Relaxed structures: Fm-3m RbF(100) on Pm-3m BaSnO3(100)

5 cells of RbF(100) on 5 of BaSnO3(100), with [03-1] along [012]; the film is strained by +4.3% and +4.3% in the plane and −1.5% along its normal. The learned potential PET-MAD placed the film on the substrate, for up to three pairs of terminations. DFT then relaxed up to 6 Å on each side of the interface, with the rest of the substrate held and the rest of the film rigid, and the same atoms of each slab alone.

The interface (25 Ba, 35 F, 75 O, 35 Rb and 25 Sn atoms), relaxed in r2SCAN+rVV10:
195
Lattice="4.1233 8.2465 0 -8.2465 4.1233 0 0 0 50.4" pbc="T T F"
O -2.065 2.06 6.535
O -6.188 6.183 6.535
O -2.065 6.183 6.535
O 2.059 6.183 6.535
O -2.065 10.307 6.535
Ba -8.245 4.122 6.659
Ba -4.122 4.122 6.659
Ba 0.001 4.122 6.659
Ba -4.122 8.245 6.659
Ba 0.001 8.245 6.659
Sn -2.063 2.059 8.574
O 0 2.06 8.596
O -6.184 4.122 8.596
O -2.061 4.122 8.596
Sn -6.186 6.183 8.574
O -4.123 6.183 8.596
Sn -2.063 6.183 8.574
O 0 6.183 8.596
Sn 2.061 6.183 8.574
O -6.184 8.245 8.596
O -2.061 8.245 8.596
O 2.062 8.245 8.596
O -4.123 10.307 8.596
Sn -2.063 10.306 8.574
O 0 10.307 8.596
O -2.063 2.062 10.645
O -6.186 6.185 10.645
O -2.063 6.185 10.645
O 2.061 6.185 10.645
O -2.063 10.309 10.645
Ba -4.126 4.12 10.674
Ba -0.003 4.12 10.674
Ba -4.126 8.244 10.674
Ba -0.002 8.244 10.674
Ba 4.121 8.244 10.674
O -4.123 2.062 12.708
Sn -2.062 2.062 12.708
O 0 2.062 12.708
O -6.185 4.123 12.708
O -2.062 4.123 12.708
O 2.062 4.123 12.708
Sn -6.185 6.185 12.708
O -4.123 6.185 12.708
Sn -2.062 6.185 12.708
O 0 6.185 12.708
Sn 2.062 6.185 12.708
O -2.062 8.247 12.708
O 2.062 8.246 12.708
O -4.123 10.308 12.708
Sn -2.062 10.308 12.708
Ba 0 0 14.77
O -2.062 2.062 14.77
Ba -4.123 4.123 14.77
Ba 0 4.123 14.77
O -6.185 6.185 14.77
O -2.062 6.185 14.77
O 2.062 6.185 14.77
Ba -4.123 8.246 14.77
Ba 0 8.246 14.77
O -2.062 10.308 14.77
O -4.123 2.062 16.832
Sn -2.062 2.062 16.832
O 0 2.062 16.832
O -6.185 4.123 16.832
O -2.062 4.123 16.832
O 2.062 4.123 16.832
Sn -6.185 6.185 16.832
O -4.123 6.185 16.832
Sn -2.062 6.185 16.832
O 0 6.185 16.832
Sn 2.062 6.185 16.832
O -2.062 8.247 16.832
O 2.062 8.246 16.832
O -4.123 10.308 16.832
Sn -2.062 10.308 16.832
Ba 0 0 18.893
O -2.062 2.062 18.893
Ba -4.123 4.123 18.893
Ba 0 4.123 18.893
O -6.185 6.185 18.893
O -2.062 6.185 18.893
O 2.062 6.185 18.893
Ba -4.123 8.246 18.893
Ba 0 8.246 18.893
O -2.062 10.308 18.893
Sn -2.061 6.186 20.947
O -4.123 2.062 20.951
Sn -2.061 2.063 20.95
O 0 2.062 20.956
O -6.184 4.124 20.956
O -2.059 4.124 20.953
O 2.062 4.124 20.951
Sn -6.184 6.186 20.95
O -4.122 6.184 20.953
O 0 6.187 20.953
Sn 2.062 6.185 20.95
O -2.062 8.247 20.953
O 2.063 8.247 20.956
O -4.122 10.309 20.956
Sn -2.061 10.308 20.95
Ba 0.001 0.001 23.03
O -2.069 2.067 23.01
Ba -4.125 4.122 23.03
Ba 0.004 4.121 23.03
O -6.18 6.194 23.01
O -2.061 6.186 23.005
O 2.059 6.178 23.01
Ba -4.125 8.251 23.029
Ba 0.004 8.25 23.03
O -2.054 10.306 23.01
Sn -2.06 6.186 25.037
O -4.122 2.063 25.087
Sn -2.058 2.054 25.055
O -0.004 2.069 25.063
O -6.178 4.13 25.066
O -2.058 4.125 25.088
Sn -6.193 6.185 25.055
O -4.122 6.184 25.088
O 0.001 6.189 25.087
Sn 2.072 6.188 25.055
O -6.183 8.248 25.088
O -2.063 8.248 25.088
O 2.057 8.242 25.063
O -4.116 10.304 25.066
Sn -2.062 10.319 25.055
Rb -4.043 4.127 27.131
Rb 0.003 4.205 27.134
Rb -4.119 8.168 27.124
Rb -0.08 8.248 27.127
F -2.052 2.012 27.155
F -6.236 6.181 27.157
F -2.06 6.185 27.163
F 2.112 6.194 27.157
Rb 4.124 8.245 27.168
F -2.064 10.361 27.159
Rb -2.061 6.137 30.046
Rb 0.618 2.731 30.105
F -2.68 3.328 30.113
Rb -5.469 3.46 30.108
F 0.751 5.523 30.108
F -4.864 6.75 30.113
Rb 1.346 8.803 30.116
F -1.453 8.944 30.108
Rb -4.726 9.546 30.119
F -4.123 12.325 30.093
F 0.415 2.836 32.826
Rb -2.471 3.248 32.826
F -5.357 3.661 32.826
Rb 0.828 5.722 32.826
F -2.059 6.135 32.826
Rb -4.945 6.547 32.826
F 1.24 8.609 32.826
Rb -1.646 9.021 32.826
F -4.533 9.433 32.826
Rb -4.12 12.32 32.826
Rb 0.415 2.836 35.578
F -2.471 3.248 35.578
Rb -5.357 3.661 35.578
F 0.828 5.722 35.578
Rb -2.059 6.135 35.578
F -4.945 6.547 35.578
Rb 1.24 8.609 35.578
F -1.646 9.021 35.578
Rb -4.533 9.433 35.578
F -4.12 12.32 35.578
F 0.415 2.836 38.331
Rb -2.471 3.248 38.331
F -5.357 3.661 38.331
Rb 0.828 5.722 38.331
F -2.059 6.135 38.331
Rb -4.945 6.547 38.331
F 1.24 8.609 38.331
Rb -1.646 9.021 38.331
F -4.533 9.433 38.331
Rb -4.12 12.32 38.331
Rb 0.426 2.845 41.085
F -2.478 3.248 41.114
Rb -5.346 3.67 41.085
F 0.821 5.722 41.114
Rb -2.048 6.144 41.085
F -4.952 6.547 41.114
Rb 1.251 8.618 41.085
F -1.653 9.021 41.114
Rb -4.522 9.442 41.085
F -4.127 12.32 41.114
F 0.413 2.833 43.797
Rb -2.471 3.249 43.841
F -5.359 3.658 43.797
Rb 0.827 5.723 43.841
F -2.061 6.132 43.797
Rb -4.945 6.547 43.841
F 1.238 8.606 43.797
Rb -1.647 9.021 43.841
F -4.535 9.431 43.797
Rb -4.121 12.32 43.841

The strained slab of Fm-3m RbF(100) alone (35 F and 35 Rb atoms), relaxed in r2SCAN+rVV10:
70
Lattice="4.1233 8.2465 0 -8.2465 4.1233 0 0 0 30.24" pbc="T T F"
F 0.416 2.834 6.902
Rb -2.469 3.247 6.856
F -5.357 3.659 6.902
Rb 0.829 5.721 6.856
F -2.058 6.133 6.902
Rb -4.943 6.545 6.856
F 1.241 8.607 6.902
Rb -1.645 9.019 6.856
F -4.532 9.431 6.902
Rb -4.119 12.318 6.856
Rb 0.418 2.834 9.618
F -2.471 3.247 9.588
Rb -5.355 3.659 9.618
F 0.828 5.721 9.588
Rb -2.056 6.133 9.618
F -4.945 6.546 9.588
Rb 1.243 8.607 9.618
F -1.646 9.02 9.588
Rb -4.53 9.432 9.618
F -4.12 12.319 9.588
F 0.418 2.833 12.369
Rb -2.468 3.246 12.369
F -5.354 3.658 12.369
Rb 0.831 5.72 12.369
F -2.056 6.132 12.369
Rb -4.942 6.545 12.369
F 1.243 8.606 12.369
Rb -1.643 9.018 12.369
F -4.53 9.431 12.369
Rb -4.117 12.317 12.369
Rb 0.418 2.833 15.122
F -2.468 3.246 15.122
Rb -5.354 3.658 15.122
F 0.831 5.72 15.122
Rb -2.056 6.132 15.122
F -4.942 6.545 15.122
Rb 1.243 8.606 15.122
F -1.643 9.018 15.122
Rb -4.53 9.431 15.122
F -4.117 12.317 15.122
F 0.418 2.833 17.874
Rb -2.468 3.246 17.874
F -5.354 3.658 17.874
Rb 0.831 5.72 17.874
F -2.056 6.132 17.874
Rb -4.942 6.545 17.874
F 1.243 8.606 17.874
Rb -1.643 9.018 17.874
F -4.53 9.431 17.874
Rb -4.117 12.317 17.874
Rb 0.429 2.843 20.628
Rb -5.343 3.667 20.628
Rb -2.045 6.141 20.628
Rb 1.254 8.615 20.628
Rb -4.519 9.44 20.628
F -2.475 3.246 20.657
F 0.824 5.72 20.657
F -4.949 6.545 20.657
F -1.65 9.018 20.657
F -4.124 12.317 20.657
F 0.416 2.831 23.34
F -5.356 3.655 23.34
F -2.058 6.129 23.34
F 1.241 8.603 23.34
F -4.532 9.428 23.34
Rb -2.468 3.246 23.384
Rb 0.83 5.72 23.384
Rb -4.942 6.545 23.384
Rb -1.644 9.019 23.384
Rb -4.118 12.317 23.384

The interface (25 Ba, 35 F, 75 O, 35 Rb and 25 Sn atoms), relaxed in r2SCAN+rVV10:
195
Lattice="4.1233 8.2465 0 -8.2465 4.1233 0 0 0 51.2" pbc="T T F"
Sn -2.063 2.06 6.739
O -0.001 2.059 6.72
O -6.182 4.122 6.72
O -2.059 4.122 6.72
Sn -6.187 6.184 6.739
O -4.124 6.182 6.72
Sn -2.063 6.184 6.739
O -0.001 6.182 6.72
Sn 2.06 6.184 6.739
O -6.182 8.245 6.72
O -2.059 8.245 6.72
O 2.064 8.245 6.72
O -4.124 10.306 6.72
Sn -2.063 10.307 6.739
O -0.001 10.306 6.72
Ba -4.125 4.12 8.711
Ba -0.002 4.12 8.711
Ba -4.125 8.243 8.711
Ba -0.002 8.243 8.711
Ba 4.122 8.243 8.711
O -2.062 2.061 8.765
O -6.185 6.184 8.765
O -2.062 6.184 8.765
O 2.062 6.184 8.765
O -2.062 10.307 8.765
O -4.123 2.061 10.821
Sn -2.061 2.06 10.827
O 0.001 2.061 10.821
O -6.183 4.122 10.822
O -2.059 4.122 10.822
Sn -6.184 6.183 10.827
O -4.123 6.184 10.821
Sn -2.061 6.183 10.827
O 0.001 6.184 10.821
Sn 2.062 6.183 10.827
O -6.183 8.245 10.822
O -2.059 8.245 10.822
O 2.064 8.245 10.822
O -4.122 10.308 10.821
Sn -2.061 10.306 10.827
Ba 0 0 12.882
O -2.062 2.062 12.882
Ba -4.123 4.123 12.882
Ba 0 4.123 12.882
O -6.185 6.185 12.882
O -2.062 6.185 12.882
O 2.062 6.185 12.882
Ba -4.123 8.246 12.882
Ba 0 8.246 12.882
O -2.062 10.308 12.882
O -4.123 2.062 14.943
Sn -2.062 2.062 14.943
O 0 2.062 14.943
O -6.185 4.123 14.943
O -2.062 4.123 14.943
O 2.062 4.123 14.943
Sn -6.185 6.185 14.943
O -4.123 6.185 14.943
Sn -2.062 6.185 14.943
O 0 6.185 14.943
Sn 2.062 6.185 14.943
O -2.062 8.247 14.943
O 2.062 8.246 14.943
O -4.123 10.308 14.943
Sn -2.062 10.308 14.943
Ba 0 0 17.005
O -2.062 2.062 17.005
Ba -4.123 4.123 17.005
Ba 0 4.123 17.005
O -6.185 6.185 17.005
O -2.062 6.185 17.005
O 2.062 6.185 17.005
Ba -4.123 8.246 17.005
Ba 0 8.246 17.005
O -2.062 10.308 17.005
O -4.123 2.062 19.066
Sn -2.062 2.062 19.066
O 0 2.062 19.066
O -6.185 4.123 19.066
O -2.062 4.123 19.066
O 2.062 4.123 19.066
Sn -6.185 6.185 19.066
O -4.123 6.185 19.066
Sn -2.062 6.185 19.066
O 0 6.185 19.066
Sn 2.062 6.185 19.066
O -2.062 8.247 19.066
O 2.062 8.246 19.066
O -4.123 10.308 19.066
Sn -2.062 10.308 19.066
O -2.061 2.067 21.126
Ba -4.122 4.121 21.112
Ba -0.001 4.126 21.112
O -6.185 6.185 21.124
O -2.062 6.18 21.125
O 2.067 6.184 21.125
Ba -4.12 8.248 21.112
Ba 0 8.247 21.106
Ba 4.121 8.245 21.112
O -2.067 10.309 21.125
O -4.124 2.063 23.163
Sn -2.063 2.063 23.203
O -0.002 2.066 23.174
O -6.189 4.122 23.174
O -2.061 4.123 23.186
Sn -6.184 6.185 23.189
O -4.121 6.18 23.174
Sn -2.06 6.184 23.203
O 0.002 6.183 23.163
Sn 2.063 6.186 23.203
O -6.18 8.248 23.174
O -2.063 8.245 23.163
O 2.064 8.248 23.163
O -4.123 10.308 23.185
Sn -2.063 10.307 23.203
Ba -8.223 4.131 25.133
Ba -4.13 4.146 25.133
Ba 0.009 4.099 25.132
Ba -4.146 8.238 25.132
Ba 0.001 8.246 25.074
O -2.072 2.051 25.25
O -6.184 6.185 25.227
O -2.05 6.195 25.251
O 2.052 6.196 25.251
O -2.051 10.297 25.25
F -0.083 3.902 27.837
F -8.027 4.036 27.837
F -4.029 4.34 27.839
F 0.002 8.245 27.782
F -4.343 8.335 27.838
Rb -2.314 2.125 27.928
Rb -1.798 6.114 27.928
Rb -6.181 6.182 27.91
Rb 2.13 6.44 27.93
Rb -2.129 10.047 27.927
F -3.318 2.693 30.669
Rb -0.591 2.854 30.675
Rb -6.975 3.513 30.679
Rb -3.509 5.373 30.677
F -0.782 5.536 30.669
F -6.173 6.176 30.724
F 2.714 7.444 30.67
Rb 0.012 8.238 30.683
Rb -5.371 8.841 30.674
F -2.69 9.031 30.667
F -0.811 2.464 33.408
Rb -3.698 2.876 33.408
Rb -0.399 5.35 33.408
F -3.286 5.763 33.408
Rb -6.172 6.175 33.408
Rb 2.899 7.824 33.408
F 0.013 8.237 33.408
Rb -2.873 8.649 33.408
F -5.759 9.061 33.408
F -2.461 11.535 33.408
Rb -0.811 2.464 36.16
F -3.698 2.876 36.16
F -0.399 5.35 36.16
Rb -3.286 5.763 36.16
F -6.172 6.175 36.16
F 2.899 7.824 36.16
Rb 0.013 8.237 36.16
F -2.873 8.649 36.16
Rb -5.759 9.061 36.16
Rb -2.461 11.535 36.16
F -0.811 2.464 38.912
Rb -3.698 2.876 38.912
Rb -0.399 5.35 38.912
F -3.286 5.763 38.912
Rb -6.172 6.175 38.912
Rb 2.899 7.824 38.912
F 0.013 8.237 38.912
Rb -2.873 8.649 38.912
F -5.759 9.061 38.912
F -2.461 11.535 38.912
Rb -0.801 2.473 41.667
F -3.705 2.877 41.696
Rb -6.573 3.298 41.667
F -0.406 5.351 41.696
Rb -3.275 5.772 41.667
F -6.179 6.175 41.696
F 2.892 7.824 41.696
Rb 0.024 8.246 41.667
F -2.88 8.649 41.696
Rb -5.749 9.07 41.667
F -0.813 2.461 44.379
Rb -3.698 2.877 44.423
Rb -0.4 5.351 44.423
F -3.287 5.76 44.379
Rb -6.172 6.175 44.423
Rb 2.899 7.825 44.423
F 0.011 8.234 44.379
Rb -2.873 8.649 44.423
F -5.761 9.059 44.379
F -2.463 11.533 44.379
